Relaxed crystal structures

SrMg4O5 (R-3m), relaxed in r2SCAN:
{"group": "R-3m", "cell": {"a": 3.074, "c": 39.501}, "sites": [["Sr", "3a", 0, 0, 0], ["Mg", "6c", 0, 0, 0.197], ["Mg", "6c", 0, 0, 0.2616], ["O", "3b", 0, 0, 0.5], ["O", "6c", 0, 0, 0.1041], ["O", "6c", 0, 0, 0.3752]]}

SrMg4O5 (P21/m), relaxed in r2SCAN:
{"group": "P2_1/m", "cell": {"a": 4.131, "b": 4.12, "c": 54.277, "beta": 88.94}, "sites": [["Sr", "2e", 0.2069, 0.25, 0.0226], ["O", "2e", 0.8144, 0.75, 0.0226], ["O", "2e", 0.1602, 0.25, 0.0679], ["Sr", "2e", 0.7734, 0.75, 0.0679], ["Sr", "2e", 0.1898, 0.25, 0.1133], ["O", "2e", 0.788, 0.75, 0.1131], ["O", "2e", 0.0962, 0.25, 0.1576], ["Sr", "2e", 0.7657, 0.75, 0.1574], ["Mg", "2e", 0.0859, 0.25, 0.1972], ["Mg", "2e", 0.5634, 0.75, 0.2092], ["O", "2e", 0.5772, 0.25, 0.2039], ["O", "2e", 0.067, 0.75, 0.2029], ["O", "2e", 0.063, 0.25, 0.2454], ["O", "2e", 0.5605, 0.75, 0.2452], ["Mg", "2e", 0.5633, 0.25, 0.2448], ["Mg", "2e", 0.0601, 0.75, 0.2451], ["Mg", "2e", 0.0527, 0.25, 0.2842], ["Mg", "2e", 0.5518, 0.75, 0.2846], ["O", "2e", 0.5526, 0.25, 0.2843], ["O", "2e", 0.0519, 0.75, 0.2843], ["O", "2e", 0.0428, 0.25, 0.3236], ["O", "2e", 0.5426, 0.75, 0.3236], ["Mg", "2e", 0.5428, 0.25, 0.3236], ["Mg", "2e", 0.0426, 0.75, 0.3236], ["Mg", "2e", 0.0332, 0.25, 0.3628], ["Mg", "2e", 0.5332, 0.75, 0.3628], ["O", "2e", 0.5332, 0.25, 0.3628], ["O", "2e", 0.0332, 0.75, 0.3628], ["O", "2e", 0.0237, 0.25, 0.402], ["O", "2e", 0.5237, 0.75, 0.402], ["Mg", "2e", 0.5237, 0.25, 0.402], ["Mg", "2e", 0.0237, 0.75, 0.402], ["Mg", "2e", 0.0142, 0.25, 0.4412], ["Mg", "2e", 0.5142, 0.75, 0.4412], ["O", "2e", 0.5142, 0.25, 0.4412], ["O", "2e", 0.0142, 0.75, 0.4412], ["O", "2e", 0.0047, 0.25, 0.4804], ["O", "2e", 0.5047, 0.75, 0.4804], ["Mg", "2e", 0.5047, 0.25, 0.4804], ["Mg", "2e", 0.0047, 0.75, 0.4804]]}

SrMg4O5 (P21/m), relaxed in r2SCAN:
{"group": "P2_1/m", "cell": {"a": 4.104, "b": 4.096, "c": 27.556, "beta": 87.68}, "sites": [["Sr", "2e", 0.2104, 0.25, 0.0448], ["O", "2e", 0.7945, 0.75, 0.0447], ["O", "2e", 0.1088, 0.25, 0.1321], ["Sr", "2e", 0.7653, 0.75, 0.132], ["Mg", "2e", 0.0907, 0.25, 0.2098], ["Mg", "2e", 0.566, 0.75, 0.2346], ["O", "2e", 0.5804, 0.25, 0.2237], ["O", "2e", 0.0712, 0.75, 0.2218], ["O", "2e", 0.0537, 0.25, 0.3067], ["O", "2e", 0.5517, 0.75, 0.3058], ["Mg", "2e", 0.5542, 0.25, 0.3053], ["Mg", "2e", 0.0514, 0.75, 0.3058], ["Mg", "2e", 0.0321, 0.25, 0.3832], ["Mg", "2e", 0.5312, 0.75, 0.3841], ["O", "2e", 0.532, 0.25, 0.3835], ["O", "2e", 0.0314, 0.75, 0.3835], ["O", "2e", 0.0106, 0.25, 0.4612], ["O", "2e", 0.5105, 0.75, 0.4612], ["Mg", "2e", 0.5107, 0.25, 0.4612], ["Mg", "2e", 0.0104, 0.75, 0.4612]]}

SrMg4O5 (P21/m), relaxed in r2SCAN:
{"group": "P2_1/m", "cell": {"a": 4.188, "b": 4.174, "c": 53.265, "beta": 90.07}, "sites": [["Sr", "2e", 0.1986, 0.25, 0.0231], ["O", "2e", 0.8411, 0.75, 0.0229], ["O", "2e", 0.1744, 0.25, 0.0695], ["Sr", "2e", 0.7801, 0.75, 0.0688], ["Sr", "2e", 0.1772, 0.25, 0.1144], ["O", "2e", 0.8607, 0.75, 0.113], ["Sr", "2e", 0.7454, 0.75, 0.162], ["Mg", "2e", 0.2458, 0.25, 0.1855], ["O", "2e", 0.2445, 0.75, 0.1797], ["O", "2e", 0.7459, 0.25, 0.1794], ["O", "2e", 0.246, 0.25, 0.2221], ["O", "2e", 0.7458, 0.75, 0.2236], ["Mg", "2e", 0.2458, 0.75, 0.2224], ["Mg", "2e", 0.746, 0.25, 0.2225], ["Mg", "2e", 0.2465, 0.25, 0.2626], ["Mg", "2e", 0.7464, 0.75, 0.2622], ["O", "2e", 0.2464, 0.75, 0.2623], ["O", "2e", 0.7465, 0.25, 0.2623], ["O", "2e", 0.2471, 0.25, 0.302], ["O", "2e", 0.747, 0.75, 0.302], ["Mg", "2e", 0.2471, 0.75, 0.302], ["Mg", "2e", 0.7471, 0.25, 0.302], ["Mg", "2e", 0.2477, 0.25, 0.3416], ["Mg", "2e", 0.7476, 0.75, 0.3416], ["O", "2e", 0.2476, 0.75, 0.3416], ["O", "2e", 0.7477, 0.25, 0.3416], ["O", "2e", 0.2482, 0.25, 0.3812], ["O", "2e", 0.7482, 0.75, 0.3812], ["Mg", "2e", 0.2482, 0.75, 0.3812], ["Mg", "2e", 0.7482, 0.25, 0.3812], ["Mg", "2e", 0.2488, 0.25, 0.4208], ["Mg", "2e", 0.7488, 0.75, 0.4208], ["O", "2e", 0.2488, 0.75, 0.4208], ["O", "2e", 0.7488, 0.25, 0.4208], ["O", "2e", 0.2494, 0.25, 0.4604], ["O", "2e", 0.7494, 0.75, 0.4604], ["Mg", "2e", 0.2494, 0.75, 0.4604], ["Mg", "2e", 0.7494, 0.25, 0.4604], ["Mg", "2e", 0.25, 0.25, 0.5], ["O", "2e", 0.25, 0.75, 0.5]]}

SrMg4O5 (Cmc21), relaxed in r2SCAN:
{"group": "Cmc2_1", "cell": {"a": 4.148, "b": 106.55, "c": 4.16}, "sites": [["Sr", "4a", 0, 0.239, 0.813], ["O", "4a", 0.5, 0.2391, 0.4896], ["Sr", "4a", 0.5, 0.2171, 0.3131], ["O", "4a", 0, 0.2171, -0.0109], ["Sr", "4a", 0, 0.1951, 0.8165], ["O", "4a", 0.5, 0.1953, 0.4896], ["Sr", "4a", 0.5, 0.1737, 0.32], ["O", "4a", 0, 0.1735, 0.0182], ["Mg", "4a", 0, 0.1531, 0.023], ["Mg", "4a", 0.5, 0.1475, 0.5445], ["O", "4a", 0, 0.15, 0.5303], ["O", "4a", 0.5, 0.1504, 0.0415], ["O", "4a", 0, 0.1292, 0.0348], ["O", "4a", 0.5, 0.1291, 0.5377], ["Mg", "4a", 0, 0.1294, 0.5346], ["Mg", "4a", 0.5, 0.1293, 0.0383], ["Mg", "4a", 0, 0.1094, 0.036], ["Mg", "4a", 0.5, 0.1092, 0.5369], ["O", "4a", 0, 0.1094, 0.536], ["O", "4a", 0.5, 0.1094, 0.0368], ["O", "4a", 0, 0.0895, 0.0365], ["O", "4a", 0.5, 0.0895, 0.5367], ["Mg", "4a", 0, 0.0895, 0.5365], ["Mg", "4a", 0.5, 0.0895, 0.0367], ["Mg", "4a", 0, 0.0696, 0.0367], ["Mg", "4a", 0.5, 0.0696, 0.5367], ["O", "4a", 0, 0.0696, 0.5367], ["O", "4a", 0.5, 0.0696, 0.0367], ["O", "4a", 0, 0.0497, 0.0368], ["O", "4a", 0.5, 0.0497, 0.5368], ["Mg", "4a", 0, 0.0497, 0.5368], ["Mg", "4a", 0.5, 0.0497, 0.0368], ["Mg", "4a", 0, 0.0298, 0.0368], ["Mg", "4a", 0.5, 0.0298, 0.5369], ["O", "4a", 0, 0.0298, 0.5368], ["O", "4a", 0.5, 0.0298, 0.0368], ["O", "4a", 0, 0.0099, 0.0369], ["O", "4a", 0.5, 0.0099, 0.5369], ["Mg", "4a", 0, 0.0099, 0.5369], ["Mg", "4a", 0.5, 0.0099, 0.0369]]}

SrMg4O5 (P21/m), relaxed in r2SCAN:
{"group": "P2_1/m", "cell": {"a": 6.772, "b": 4.079, "c": 32.61, "beta": 89.6}, "sites": [["Sr", "2e", 0.1257, 0.75, 0.3821], ["Sr", "2e", 0.6312, 0.75, 0.3865], ["Sr", "2e", 0.3735, 0.25, 0.4611], ["Sr", "2e", 0.879, 0.25, 0.4615], ["O", "2e", 0.38, 0.25, 0.3848], ["O", "2e", 0.8843, 0.25, 0.3872], ["O", "2e", 0.128, 0.75, 0.4601], ["O", "2e", 0.6246, 0.75, 0.4609], ["Mg", "2e", 0.3896, 0.25, 0.3229], ["O", "2e", 0.3765, 0.75, 0.3192], ["Mg", "2e", 0.6454, 0.75, 0.2905], ["O", "2e", 0.65, 0.25, 0.2943], ["Mg", "2e", -0.0659, 0.25, 0.2757], ["O", "2e", -0.0628, 0.75, 0.2773], ["Mg", "2e", 0.2358, 0.75, 0.2618], ["O", "2e", 0.236, 0.25, 0.2604], ["Mg", "2e", 0.5363, 0.25, 0.2348], ["O", "2e", 0.5391, 0.75, 0.2339], ["Mg", "2e", 0.845, 0.75, 0.2138], ["O", "2e", 0.8425, 0.25, 0.2144], ["Mg", "2e", 0.1421, 0.25, 0.1954], ["O", "2e", 0.1418, 0.75, 0.1953], ["Mg", "2e", 0.4395, 0.75, 0.1743], ["O", "2e", 0.4401, 0.25, 0.1744], ["Mg", "2e", 0.7434, 0.25, 0.1534], ["O", "2e", 0.7434, 0.75, 0.1533], ["Mg", "2e", 0.0447, 0.75, 0.1331], ["O", "2e", 0.0445, 0.25, 0.1332], ["Mg", "2e", 0.3442, 0.25, 0.1127], ["O", "2e", 0.3447, 0.75, 0.1127], ["Mg", "2e", 0.6457, 0.75, 0.0922], ["O", "2e", 0.6454, 0.25, 0.0922], ["Mg", "2e", 0.9469, 0.25, 0.0717], ["O", "2e", 0.9469, 0.75, 0.0716], ["Mg", "2e", 0.2476, 0.75, 0.0512], ["O", "2e", 0.2477, 0.25, 0.0512], ["Mg", "2e", 0.5485, 0.25, 0.0307], ["O", "2e", 0.5485, 0.75, 0.0307], ["Mg", "2e", 0.8495, 0.75, 0.0103], ["O", "2e", 0.8495, 0.25, 0.0103]]}

SrMg4O5 (Pmmn), relaxed in r2SCAN:
{"group": "Pmmn", "origin": 2, "cell": {"a": 3.097, "b": 4.104, "c": 67.877}, "sites": [["Sr", "2a", 0.25, 0.25, 0.3691], ["O", "2a", 0.75, 0.75, 0.3693], ["Sr", "2a", 0.75, 0.75, 0.4065], ["O", "2a", 0.25, 0.25, 0.4065], ["Sr", "2a", 0.25, 0.25, 0.4439], ["O", "2a", 0.75, 0.75, 0.4439], ["Sr", "2a", 0.75, 0.75, 0.4813], ["O", "2a", 0.25, 0.25, 0.4813], ["Mg", "2a", 0.75, 0.75, 0.3395], ["O", "2b", 0.75, 0.25, 0.3388], ["Mg", "2a", 0.25, 0.25, 0.3186], ["O", "2b", 0.25, 0.75, 0.3189], ["Mg", "2a", 0.75, 0.75, 0.2962], ["O", "2b", 0.75, 0.25, 0.2961], ["Mg", "2a", 0.25, 0.25, 0.2744], ["O", "2b", 0.25, 0.75, 0.2745], ["Mg", "2a", 0.75, 0.75, 0.2524], ["O", "2b", 0.75, 0.25, 0.2524], ["Mg", "2a", 0.25, 0.25, 0.2305], ["O", "2b", 0.25, 0.75, 0.2305], ["Mg", "2a", 0.75, 0.75, 0.2085], ["O", "2b", 0.75, 0.25, 0.2085], ["Mg", "2a", 0.25, 0.25, 0.1866], ["O", "2b", 0.25, 0.75, 0.1866], ["Mg", "2a", 0.75, 0.75, 0.1646], ["O", "2b", 0.75, 0.25, 0.1646], ["Mg", "2a", 0.25, 0.25, 0.1427], ["O", "2b", 0.25, 0.75, 0.1427], ["Mg", "2a", 0.75, 0.75, 0.1207], ["O", "2b", 0.75, 0.25, 0.1207], ["Mg", "2a", 0.25, 0.25, 0.0988], ["O", "2b", 0.25, 0.75, 0.0988], ["Mg", "2a", 0.75, 0.75, 0.0768], ["O", "2b", 0.75, 0.25, 0.0768], ["Mg", "2a", 0.25, 0.25, 0.0549], ["O", "2b", 0.25, 0.75, 0.0549], ["Mg", "2a", 0.75, 0.75, 0.0329], ["O", "2b", 0.75, 0.25, 0.0329], ["Mg", "2a", 0.25, 0.25, 0.011], ["O", "2b", 0.25, 0.75, 0.011]]}

SrMg4O5 (Pmmn), no spin, relaxed in r2SCAN:
{"group": "Pmmn", "origin": 2, "cell": {"a": 3.121, "b": 4.128, "c": 16.84}, "sites": [["Sr", "2a", 0.25, 0.25, 0.4248], ["O", "2a", 0.75, 0.75, 0.4258], ["Mg", "2a", 0.75, 0.75, 0.3059], ["O", "2b", 0.75, 0.25, 0.303], ["Mg", "2a", 0.25, 0.25, 0.222], ["O", "2b", 0.25, 0.75, 0.2233], ["Mg", "2a", 0.75, 0.75, 0.132], ["O", "2b", 0.75, 0.25, 0.1312], ["Mg", "2a", 0.25, 0.25, 0.0444], ["O", "2b", 0.25, 0.75, 0.0449]]}

SrMg4O5 (Cmcm), relaxed in r2SCAN:
{"group": "Cmcm", "cell": {"a": 3.067, "b": 133.948, "c": 4.141}, "sites": [["Sr", "4c", 0, 0.0086, 0.25], ["O", "4c", 0.5, 0.0088, 0.75], ["Sr", "4c", 0.5, 0.0273, 0.75], ["O", "4c", 0, 0.0271, 0.25], ["Sr", "4c", 0.5, 0.0445, 0.25], ["O", "4c", 0, 0.0446, 0.75], ["Sr", "4c", 0, 0.0633, 0.75], ["O", "4c", 0.5, 0.0631, 0.25], ["Mg", "4c", 0.5, 0.0782, 0.25], ["O", "4c", 0.5, 0.0786, 0.75], ["Mg", "4c", 0, 0.0888, 0.75], ["O", "4c", 0, 0.0887, 0.25], ["Mg", "4c", 0.5, 0.1001, 0.25], ["O", "4c", 0.5, 0.1002, 0.75], ["Mg", "4c", 0, 0.1112, 0.75], ["O", "4c", 0, 0.1111, 0.25], ["Mg", "4c", 0.5, 0.1223, 0.25], ["O", "4c", 0.5, 0.1223, 0.75], ["Mg", "4c", 0, 0.1334, 0.75], ["O", "4c", 0, 0.1334, 0.25], ["Mg", "4c", 0.5, 0.1445, 0.25], ["O", "4c", 0.5, 0.1445, 0.75], ["Mg", "4c", 0, 0.1556, 0.75], ["O", "4c", 0, 0.1556, 0.25], ["Mg", "4c", 0.5, 0.1667, 0.25], ["O", "4c", 0.5, 0.1667, 0.75], ["Mg", "4c", 0, 0.1778, 0.75], ["O", "4c", 0, 0.1778, 0.25], ["Mg", "4c", 0.5, 0.1889, 0.25], ["O", "4c", 0.5, 0.1889, 0.75], ["Mg", "4c", 0, 0.2, 0.75], ["O", "4c", 0, 0.2, 0.25], ["Mg", "4c", 0.5, 0.2111, 0.25], ["O", "4c", 0.5, 0.2111, 0.75], ["Mg", "4c", 0, 0.2222, 0.75], ["O", "4c", 0, 0.2222, 0.25], ["Mg", "4c", 0.5, 0.2333, 0.25], ["O", "4c", 0.5, 0.2333, 0.75], ["Mg", "4c", 0, 0.2444, 0.75], ["O", "4c", 0, 0.2444, 0.25]]}

SrMg4O5 (Immm), relaxed in r2SCAN:
{"group": "Immm", "cell": {"a": 3.168, "b": 4.154, "c": 16.703}, "sites": [["O", "2a", 0, 0, 0], ["Sr", "2c", 0.5, 0.5, 0], ["Mg", "4i", 0, 0, 0.1206], ["O", "4j", 0, 0.5, 0.1242], ["Mg", "4i", 0.5, 0.5, 0.2034], ["O", "4j", 0.5, 0, 0.2011]]}

SrMg4O5 (Pmmn), relaxed in r2SCAN:
{"group": "Pmmn", "origin": 2, "cell": {"a": 3.452, "b": 4.125, "c": 33.71}, "sites": [["Sr", "2a", 0.25, 0.25, 0.0765], ["Sr", "2a", 0.25, 0.25, 0.8491], ["Mg", "2a", 0.25, 0.25, 0.2101], ["Mg", "2a", 0.25, 0.25, 0.394], ["Mg", "2a", 0.25, 0.25, 0.5752], ["Mg", "2a", 0.25, 0.25, 0.7553], ["Mg", "2a", 0.25, 0.25, 0.9811], ["Mg", "2b", 0.25, 0.75, 0.3343], ["Mg", "2b", 0.25, 0.75, 0.5154], ["Mg", "2b", 0.25, 0.75, 0.697], ["O", "2a", 0.25, 0.25, 0.1494], ["O", "2a", 0.25, 0.25, 0.3341], ["O", "2a", 0.25, 0.25, 0.5154], ["O", "2a", 0.25, 0.25, 0.6963], ["O", "2a", 0.25, 0.25, 0.9214], ["O", "2b", 0.25, 0.75, 0.2126], ["O", "2b", 0.25, 0.75, 0.394], ["O", "2b", 0.25, 0.75, 0.5752], ["O", "2b", 0.25, 0.75, 0.7574], ["O", "2b", 0.25, 0.75, 0.986]]}
